Relaxed surfaces of In2SnMgN4 (I-4)

Miller indices refer to the conventional cell with roughly a = 4.9 Å, c = 9.8 Å. A slab's termination, or an adsorbate's site, needn't be the most stable one. Unless it was free, the lattice is the bulk crystal's, which may come from another functional.

A (110) slab (6 In, 3 Mg, 12 N and 3 Sn atoms), relaxed in r2SCAN+rVV10 with the first 8 atoms held:
24
Lattice="5.9948 0 0 -2.0116 5.6472 0 0 0 23.0804" pbc="T T F"
N 3.955 3.484 10.625
In 0 0 10.671
N 2.028 0.753 10.717
Sn 1.992 2.824 10.671
N 1.018 3.566 12.342
Mg 2.997 0 12.399
In -1.006 2.824 12.399
N 4.969 0.668 12.455
N 1.978 0.66 7.124
N 4.037 3.556 7.157
In 2.156 2.723 7.366
Sn -1.874 5.532 7.36
N 5.003 0.763 8.826
Mg -0.996 2.829 8.911
N 0.96 3.492 8.954
In 0.999 5.63 8.956
N 1.955 0.671 14.075
Sn 0.004 0.01 14.184
In 1.982 2.812 14.216
N 3.999 3.586 14.157
Mg -0.907 2.755 15.712
In 1.151 5.489 15.682
N 4.986 0.781 15.763
N 0.907 3.486 15.903

A (100) slab (10 In, 5 Mg, 20 N and 5 Sn atoms), relaxed in r2SCAN+rVV10:
40
Lattice="4.8866 0 0 0 9.7976 0 0 0 26.5412" pbc="T T F"
N 0.55 2.613 5.392
N 0.348 2.447 6.456
In 2.875 5.118 8.336
Sn 2.444 9.453 8.264
In 0.265 7.307 8.371
Mg 4.656 1.909 8.578
N 1.202 0.886 9.534
N 3.724 3.41 9.544
N 1.254 5.809 9.649
N 3.596 8.235 9.613
In 2.415 2.163 10.786
Sn 0.043 4.593 10.796
Mg 2.462 7.049 10.863
In 4.867 9.466 10.857
N 1.15 3.362 12.032
N 3.686 5.781 11.969
N 3.639 0.945 12.104
N 1.296 8.265 12.082
Mg 0 2.148 13.271
In 2.443 4.575 13.271
In 0 7.016 13.271
Sn 2.443 9.515 13.271
N 1.247 0.945 14.437
N 3.737 3.362 14.509
N 3.591 8.265 14.459
N 1.2 5.781 14.572
Sn 4.844 4.593 15.745
Mg 2.425 7.049 15.678
In 0.02 9.466 15.684
In 2.471 2.163 15.755
N 3.633 5.809 16.892
N 1.291 8.235 16.928
N 3.685 0.886 17.007
N 1.163 3.41 16.997
Mg 0.231 1.909 17.963
In 2.011 5.118 18.205
In 4.622 7.307 18.17
Sn 2.443 9.453 18.277
N 4.539 2.447 20.085
N 4.336 2.613 21.149

A (102) slab (12 In, 6 Mg, 24 N and 6 Sn atoms), relaxed in r2SCAN+rVV10 with the first 16 atoms held:
48
Lattice="4.8866 0 0 0 13.8387 0 0 0 23.0913" pbc="T T F"
N 1.229 12.168 10.63
Mg 0 0.009 10.682
N 1.149 1.745 10.677
Sn 0 3.468 10.682
N 1.214 5.146 10.732
In 0 6.928 10.682
N 1.294 8.653 10.688
In 0 10.388 10.682
N 3.737 0.008 12.418
In 2.443 1.743 12.411
N 3.673 3.523 12.359
Mg 2.443 5.202 12.411
N 3.593 6.938 12.407
Sn 2.443 8.662 12.411
In 2.443 12.122 12.411
N 3.657 10.34 12.462
N 1.217 1.829 7.136
N 1.15 5.194 7.192
N 1.212 8.61 7.22
N 1.275 12.113 7.223
Mg 0.142 3.473 7.331
In 0.215 0.083 7.384
Sn 0.21 6.911 7.429
In 0.172 10.368 7.396
In 2.428 1.752 8.878
N 3.73 3.468 8.945
In 2.447 5.175 8.914
N 3.641 6.981 8.894
Mg 2.453 8.661 8.913
N 3.572 10.391 8.925
Sn 2.451 12.13 8.937
N 3.646 13.796 8.973
In 0.013 6.954 14.148
N 1.219 8.709 14.106
Sn 4.879 0.013 14.187
N 1.211 1.692 14.212
In 4.882 3.436 14.174
N 1.242 5.203 14.158
Mg 0.011 10.406 14.206
N 1.147 12.13 14.154
Mg 2.581 1.725 15.743
Sn 2.641 5.175 15.657
In 2.635 8.727 15.736
In 2.67 12.128 15.708
N 3.685 0.086 15.836
N 3.568 3.457 15.887
N 3.629 6.893 15.934
N 3.746 10.4 15.934

A (112) slab (8 In, 4 Mg, 16 N and 4 Sn atoms), relaxed in r2SCAN+rVV10 with the first 12 atoms held:
32
Lattice="5.9948 0 0 0 6.9107 0 0 0 25.6244" pbc="T T F"
In 2.012 0 12.065
In 5.009 1.728 12.065
Sn 2.012 3.455 12.065
Mg 5.009 5.183 12.065
N 0.048 3.501 12.725
N 3.038 5.127 12.733
N 2.985 1.784 12.807
N 5.978 6.865 12.817
Sn 0.02 0 14.888
Mg 3.017 1.728 14.888
In 0.02 3.455 14.888
In 3.017 5.183 14.888
N 3.051 5.231 7.938
In 3.955 3.607 9.146
In 1.206 5.223 9.171
Sn 3.934 6.731 9.159
Mg 0.951 1.738 9.497
N 4.916 1.67 9.648
N 2.037 0.141 9.97
N 1.96 3.38 10.027
N 5.196 5.25 9.982
N 4.038 0.053 15.517
N 1.057 1.646 15.587
N 3.992 3.411 15.608
N 1.002 5.262 15.655
In 0.881 1.993 17.726
Sn 3.95 3.491 17.741
Mg 0.856 4.988 17.715
In 4.28 6.902 17.676
N 2.039 3.534 18.349
N 4.921 1.797 18.421
N 4.976 5.129 18.361

A (100) slab (6 In, 3 Mg, 12 N and 3 Sn atoms), relaxed in r2SCAN+rVV10:
24
Lattice="4.8866 0 0 0 9.7976 0 0 0 21.6546" pbc="T T F"
N 0.538 2.409 5.403
N 0.344 2.25 6.47
In 2.85 4.884 8.321
Sn 2.454 9.265 8.261
In 0.268 7.086 8.36
Mg 4.681 1.723 8.601
N 1.232 0.703 9.554
N 3.721 3.206 9.56
N 1.234 5.575 9.647
N 3.595 8.023 9.587
In 2.443 1.986 10.827
Sn 0 4.4 10.827
Mg 2.443 6.847 10.827
In 0 9.234 10.827
N 3.653 5.575 12.008
N 3.655 0.703 12.1
N 1.165 3.206 12.094
N 1.292 8.023 12.067
Mg 0.205 1.723 13.054
In 2.037 4.884 13.334
In 4.618 7.086 13.294
Sn 2.433 9.265 13.394
N 4.542 2.25 15.184
N 4.349 2.409 16.251

A (100) slab with O added as an adsorbate (12 In, 6 Mg, 24 N, 1 O and 6 Sn atoms), relaxed in r2SCAN+rVV10 with the first 28 atoms held:
49
Lattice="9.7732 0 0 0 9.7976 0 0 0 21.6546" pbc="T T F"
N 0.538 2.409 4.153
N 5.424 2.409 4.153
N 0.344 2.25 5.22
N 5.231 2.25 5.22
Sn 2.454 9.265 7.011
Sn 7.34 9.265 7.011
In 2.85 4.884 7.071
In 7.736 4.884 7.071
In 0.268 7.086 7.11
In 5.155 7.086 7.11
Mg 4.681 1.723 7.351
Mg 9.568 1.723 7.351
N 1.232 0.703 8.304
N 6.118 0.703 8.304
N 3.721 3.206 8.31
N 8.608 3.206 8.31
N 3.595 8.023 8.337
N 8.482 8.023 8.337
N 1.234 5.575 8.397
N 6.12 5.575 8.397
In 2.443 1.986 9.577
In 7.33 1.986 9.577
Sn 0 4.4 9.577
Sn 4.887 4.4 9.577
Mg 2.443 6.847 9.577
Mg 7.33 6.847 9.577
In 0 9.234 9.577
In 4.887 9.234 9.577
N 3.658 0.714 10.844
N 8.54 0.706 10.836
N 6.045 3.211 10.835
N 3.66 5.576 10.768
N 8.529 5.567 10.767
N 6.183 8.024 10.817
N 1.328 8.059 10.81
N 1.16 3.195 10.856
Mg 0.201 1.694 11.812
Mg 5.095 1.73 11.82
In 2.065 4.847 12.049
In 9.71 6.917 11.983
In 6.913 4.862 12.11
In 4.631 7.104 12.051
Sn 7.186 9.411 12.113
Sn 2.457 9.291 12.158
O 8.515 8.208 12.981
N 4.443 2.333 13.92
N 9.488 2.05 13.984
N 4.211 2.505 14.977
N 9.332 2.105 15.067

A (100) slab with O added as an adsorbate (12 In, 6 Mg, 24 N, 1 O and 6 Sn atoms), relaxed in r2SCAN+rVV10 with the first 28 atoms held:
49
Lattice="9.7732 0 0 0 9.7976 0 0 0 21.6546" pbc="T T F"
N 0.538 2.409 4.153
N 5.424 2.409 4.153
N 0.344 2.25 5.22
N 5.231 2.25 5.22
Sn 2.454 9.265 7.011
Sn 7.34 9.265 7.011
In 2.85 4.884 7.071
In 7.736 4.884 7.071
In 0.268 7.086 7.11
In 5.155 7.086 7.11
Mg 4.681 1.723 7.351
Mg 9.568 1.723 7.351
N 1.232 0.703 8.304
N 6.118 0.703 8.304
N 3.721 3.206 8.31
N 8.608 3.206 8.31
N 3.595 8.023 8.337
N 8.482 8.023 8.337
N 1.234 5.575 8.397
N 6.12 5.575 8.397
In 2.443 1.986 9.577
In 7.33 1.986 9.577
Sn 0 4.4 9.577
Sn 4.887 4.4 9.577
Mg 2.443 6.847 9.577
Mg 7.33 6.847 9.577
In 0 9.234 9.577
In 4.887 9.234 9.577
N 3.677 0.704 10.839
N 8.552 0.72 10.838
N 1.15 3.203 10.829
N 3.638 5.569 10.759
N 8.543 5.585 10.765
N 1.284 8.01 10.813
N 6.194 8.042 10.814
N 6.046 3.209 10.858
Mg 5.081 1.73 11.828
Mg 0.266 1.675 11.899
In 6.927 4.891 12.04
In 4.729 6.987 12.002
Sn 2.6 9.11 12.037
In 1.997 4.851 12.079
In 9.505 7.107 12.074
Sn 7.345 9.302 12.139
O 1.452 0.608 12.929
N 4.263 2.19 13.883
N 9.182 2.504 13.92
N 3.874 2.287 14.901
N 8.938 2.704 14.966

A (100) slab with S added as an adsorbate (12 In, 6 Mg, 24 N, 1 S and 6 Sn atoms), relaxed in r2SCAN+rVV10 with the first 28 atoms held:
49
Lattice="9.7732 0 0 0 9.7976 0 0 0 21.6546" pbc="T T F"
N 0.538 2.409 4.153
N 5.424 2.409 4.153
N 0.344 2.25 5.22
N 5.231 2.25 5.22
Sn 2.454 9.265 7.011
Sn 7.34 9.265 7.011
In 2.85 4.884 7.071
In 7.736 4.884 7.071
In 0.268 7.086 7.11
In 5.155 7.086 7.11
Mg 4.681 1.723 7.351
Mg 9.568 1.723 7.351
N 1.232 0.703 8.304
N 6.118 0.703 8.304
N 3.721 3.206 8.31
N 8.608 3.206 8.31
N 3.595 8.023 8.337
N 8.482 8.023 8.337
N 1.234 5.575 8.397
N 6.12 5.575 8.397
In 2.443 1.986 9.577
In 7.33 1.986 9.577
Sn 0 4.4 9.577
Sn 4.887 4.4 9.577
Mg 2.443 6.847 9.577
Mg 7.33 6.847 9.577
In 0 9.234 9.577
In 4.887 9.234 9.577
N 3.667 0.718 10.839
N 6.037 3.206 10.824
N 3.662 5.585 10.765
N 8.521 5.56 10.753
N 1.313 8.044 10.798
N 6.178 8.028 10.83
N 8.549 0.693 10.852
N 1.155 3.201 10.863
Mg 0.16 1.743 11.853
Mg 5.067 1.762 11.897
In 2.025 4.912 12.016
In 9.637 6.967 11.998
In 6.888 4.848 12.089
In 4.623 7.106 12.091
Sn 7.552 9.045 12.057
Sn 2.453 9.292 12.139
S 6.423 0.692 13.592
N 3.957 2.738 13.786
N 9.59 2.323 14.003
N 3.639 2.96 14.81
N 9.553 2.545 15.075

A (100) slab with S added as an adsorbate (12 In, 6 Mg, 24 N, 1 S and 6 Sn atoms), relaxed in r2SCAN+rVV10 with the first 28 atoms held:
49
Lattice="9.7732 0 0 0 9.7976 0 0 0 21.6546" pbc="T T F"
N 0.538 2.409 4.153
N 5.424 2.409 4.153
N 0.344 2.25 5.22
N 5.231 2.25 5.22
Sn 2.454 9.265 7.011
Sn 7.34 9.265 7.011
In 2.85 4.884 7.071
In 7.736 4.884 7.071
In 0.268 7.086 7.11
In 5.155 7.086 7.11
Mg 4.681 1.723 7.351
Mg 9.568 1.723 7.351
N 1.232 0.703 8.304
N 6.118 0.703 8.304
N 3.721 3.206 8.31
N 8.608 3.206 8.31
N 3.595 8.023 8.337
N 8.482 8.023 8.337
N 1.234 5.575 8.397
N 6.12 5.575 8.397
In 2.443 1.986 9.577
In 7.33 1.986 9.577
Sn 0 4.4 9.577
Sn 4.887 4.4 9.577
Mg 2.443 6.847 9.577
Mg 7.33 6.847 9.577
In 0 9.234 9.577
In 4.887 9.234 9.577
N 3.656 0.714 10.832
N 8.537 0.703 10.844
N 6.05 3.219 10.828
N 3.663 5.574 10.76
N 8.545 5.579 10.78
N 6.193 8.033 10.829
N 1.32 8.055 10.816
N 1.151 3.178 10.852
Mg 0.209 1.671 11.836
Mg 5.067 1.759 11.814
In 2.088 4.816 12.037
In 0.004 6.86 12.026
In 6.9 4.885 12.095
In 4.64 7.088 12.071
Sn 7.107 9.497 12.094
Sn 2.464 9.296 12.159
S 8.552 8.219 13.626
N 4.377 2.411 13.908
N 9.447 2.151 13.975
N 9.266 2.311 15.043
N 4.153 2.586 14.966

A (100) slab (12 In, 6 Mg, 24 N and 6 Sn atoms), relaxed in r2SCAN+rVV10 with the first 28 atoms held:
48
Lattice="9.7732 0 0 0 9.7976 0 0 0 21.6546" pbc="T T F"
N 0.538 2.409 4.153
N 5.424 2.409 4.153
N 0.344 2.25 5.22
N 5.231 2.25 5.22
Sn 2.454 9.265 7.011
Sn 7.34 9.265 7.011
In 2.85 4.884 7.071
In 7.736 4.884 7.071
In 0.268 7.086 7.11
In 5.155 7.086 7.11
Mg 4.681 1.723 7.351
Mg 9.568 1.723 7.351
N 1.232 0.703 8.304
N 6.118 0.703 8.304
N 3.721 3.206 8.31
N 8.608 3.206 8.31
N 3.595 8.023 8.337
N 8.482 8.023 8.337
N 1.234 5.575 8.397
N 6.12 5.575 8.397
In 2.443 1.986 9.577
In 7.33 1.986 9.577
Sn 0 4.4 9.577
Sn 4.887 4.4 9.577
Mg 2.443 6.847 9.577
Mg 7.33 6.847 9.577
In 0 9.234 9.577
In 4.887 9.234 9.577
N 1.163 3.206 10.844
N 6.05 3.205 10.844
N 3.652 5.575 10.757
N 8.54 5.576 10.758
N 1.291 8.023 10.817
N 6.177 8.022 10.816
N 3.653 0.702 10.851
N 8.54 0.702 10.85
Mg 0.203 1.722 11.804
Mg 5.09 1.721 11.805
In 4.618 7.087 12.044
In 9.505 7.088 12.043
In 2.036 4.883 12.083
In 6.922 4.883 12.079
Sn 2.435 9.262 12.146
Sn 7.32 9.263 12.145
N 4.55 2.246 13.941
N 9.449 2.24 13.942
N 4.362 2.392 15.011
N 9.279 2.39 15.014

A (100) slab (12 In, 6 Mg, 24 N and 6 Sn atoms), relaxed in HSE06+D4 with the first 28 atoms held:
48
Lattice="9.7732 0 0 0 9.7976 0 0 0 21.6546" pbc="T T F"
N 0.538 2.409 4.153
N 5.424 2.409 4.153
N 0.344 2.25 5.22
N 5.231 2.25 5.22
Sn 2.454 9.265 7.011
Sn 7.34 9.265 7.011
In 2.85 4.884 7.071
In 7.736 4.884 7.071
In 0.268 7.086 7.11
In 5.155 7.086 7.11
Mg 4.681 1.723 7.351
Mg 9.568 1.723 7.351
N 1.232 0.703 8.304
N 6.118 0.703 8.304
N 3.721 3.206 8.31
N 8.608 3.206 8.31
N 3.595 8.023 8.337
N 8.482 8.023 8.337
N 1.234 5.575 8.397
N 6.12 5.575 8.397
In 2.443 1.986 9.577
In 7.33 1.986 9.577
Sn 0 4.4 9.577
Sn 4.887 4.4 9.577
Mg 2.443 6.847 9.577
Mg 7.33 6.847 9.577
In 0 9.234 9.577
In 4.887 9.234 9.577
N 3.658 5.571 10.749
N 8.545 5.571 10.749
N 3.654 0.702 10.831
N 8.54 0.702 10.831
N 1.164 3.205 10.829
N 6.051 3.205 10.829
N 1.284 8.023 10.803
N 6.17 8.023 10.803
Mg 0.209 1.713 11.764
Mg 5.096 1.713 11.764
In 4.606 7.098 12.002
In 9.493 7.098 12.002
In 2.041 4.878 12.062
In 6.928 4.878 12.062
Sn 2.434 9.261 12.112
Sn 7.32 9.261 12.112
N 4.514 2.228 13.937
N 9.401 2.228 13.937
N 4.299 2.393 14.991
N 9.185 2.393 14.991

A (100) slab with O added as an adsorbate (12 In, 6 Mg, 24 N, 1 O and 6 Sn atoms), relaxed in HSE06+D4 with the first 28 atoms held:
49
Lattice="9.7732 0 0 0 9.7976 0 0 0 21.6546" pbc="T T F"
N 0.538 2.409 4.153
N 5.424 2.409 4.153
N 0.344 2.25 5.22
N 5.231 2.25 5.22
Sn 2.454 9.265 7.011
Sn 7.34 9.265 7.011
In 2.85 4.884 7.071
In 7.736 4.884 7.071
In 0.268 7.086 7.11
In 5.155 7.086 7.11
Mg 4.681 1.723 7.351
Mg 9.568 1.723 7.351
N 1.232 0.703 8.304
N 6.118 0.703 8.304
N 3.721 3.206 8.31
N 8.608 3.206 8.31
N 3.595 8.023 8.337
N 8.482 8.023 8.337
N 1.234 5.575 8.397
N 6.12 5.575 8.397
In 2.443 1.986 9.577
In 7.33 1.986 9.577
Sn 0 4.4 9.577
Sn 4.887 4.4 9.577
Mg 2.443 6.847 9.577
Mg 7.33 6.847 9.577
In 0 9.234 9.577
In 4.887 9.234 9.577
N 3.676 0.703 10.82
N 8.554 0.721 10.819
N 1.151 3.202 10.813
N 6.047 3.21 10.843
N 3.644 5.563 10.754
N 8.549 5.578 10.76
N 1.281 8.017 10.803
N 6.186 8.044 10.8
Mg 5.087 1.723 11.79
Mg 0.277 1.663 11.869
In 6.924 4.892 12.014
In 4.722 6.996 11.966
In 9.493 7.119 12.035
Sn 2.601 9.114 12.006
In 1.999 4.843 12.061
Sn 7.344 9.303 12.104
O 1.461 0.602 12.903
N 4.259 2.202 13.874
N 9.172 2.506 13.92
N 3.864 2.309 14.882
N 8.926 2.706 14.96

A (100) slab with S added as an adsorbate (12 In, 6 Mg, 24 N, 1 S and 6 Sn atoms), relaxed in HSE06+D4 with the first 28 atoms held:
49
Lattice="9.7732 0 0 0 9.7976 0 0 0 21.6546" pbc="T T F"
N 0.538 2.409 4.153
N 5.424 2.409 4.153
N 0.344 2.25 5.22
N 5.231 2.25 5.22
Sn 2.454 9.265 7.011
Sn 7.34 9.265 7.011
In 2.85 4.884 7.071
In 7.736 4.884 7.071
In 0.268 7.086 7.11
In 5.155 7.086 7.11
Mg 4.681 1.723 7.351
Mg 9.568 1.723 7.351
N 1.232 0.703 8.304
N 6.118 0.703 8.304
N 3.721 3.206 8.31
N 8.608 3.206 8.31
N 3.595 8.023 8.337
N 8.482 8.023 8.337
N 1.234 5.575 8.397
N 6.12 5.575 8.397
In 2.443 1.986 9.577
In 7.33 1.986 9.577
Sn 0 4.4 9.577
Sn 4.887 4.4 9.577
Mg 2.443 6.847 9.577
Mg 7.33 6.847 9.577
In 0 9.234 9.577
In 4.887 9.234 9.577
N 8.527 5.553 10.747
N 3.669 0.721 10.82
N 8.548 0.694 10.836
N 1.156 3.202 10.847
N 6.038 3.204 10.807
N 3.67 5.579 10.764
N 1.306 8.048 10.789
N 6.177 8.035 10.819
Mg 0.18 1.725 11.813
Mg 5.081 1.75 11.865
In 2.027 4.907 11.996
In 9.635 6.966 11.969
Sn 7.558 9.043 12.025
In 6.89 4.842 12.068
In 4.624 7.115 12.061
Sn 2.46 9.293 12.109
S 6.403 0.652 13.557
N 3.959 2.733 13.808
N 9.568 2.322 13.989
N 3.648 2.947 14.829
N 9.479 2.568 15.045
